Relaxed point defects in Y5Ni10Cu2 (Imm2)

Each is one defect in a periodic cell, named by the atoms that it adds and removes. Nearby atoms may have rearranged, and its site needn't be the most stable one. Unless it was free, the lattice is the bulk crystal's, which may come from another functional.

One interstitial He atom (Cu2HeNi10Y5), relaxed in r2SCAN with the lattice free:
18
Lattice="5.105 0 0 -2.5526 -7.4695 -3.5172 -0.0002 -14.9389 -14.0688" pbc="T T T"
Cu -0.138 -21.153 -16.724
Y 2.415 -19.886 -15.796
Ni 1.073 -17.591 -14.84
Ni 3.757 -17.591 -14.84
Cu 2.415 -16.247 -13.206
Ni -1.32 -14.965 -11.605
Ni 1.044 -14.965 -11.605
Y 2.415 -12.968 -10.177
Ni -0.138 -13.713 -9.771
Ni -0.138 -11.252 -9.61
Y 2.415 -10.044 -8.762
Y -0.138 -9.492 -6.659
Ni 2.415 -8.748 -6.254
He -0.138 -7.496 -5.234
Ni 1.204 -4.87 -4.288
Ni 3.625 -4.87 -4.288
Y 2.415 -7.496 -3.868
Ni -0.138 -3.739 -2.576
